Relaxed surfaces of LiBaGe2 (Pnma)

Miller indices refer to the conventional cell with roughly a = 7.4 Å, b = 4.7 Å, c = 11.9 Å. A slab's termination, or an adsorbate's site, needn't be the most stable one. Unless it was free, the lattice is the bulk crystal's, which may come from another functional.

A (001) slab (4 Ba, 8 Ge and 4 Li atoms), relaxed in r2SCAN+rVV10:
16
Lattice="4.6195 0 0 0 7.3947 0 0 0 26.137" pbc="T T F"
Li 1.155 0.971 8.06
Ba 1.155 4.681 8.804
Ge 3.465 2.214 8.954
Ge 3.465 7.139 8.988
Ge 3.465 3.452 11.171
Ge 3.465 5.917 11.223
Ba 1.155 1 11.439
Li 1.155 4.557 12.319
Li 3.465 2.837 13.818
Ba 3.465 6.395 14.698
Ge 1.155 1.478 14.914
Ge 1.155 3.942 14.966
Ge 1.155 0.256 17.149
Ge 1.155 5.18 17.183
Ba 3.465 2.713 17.333
Li 3.465 6.423 18.077
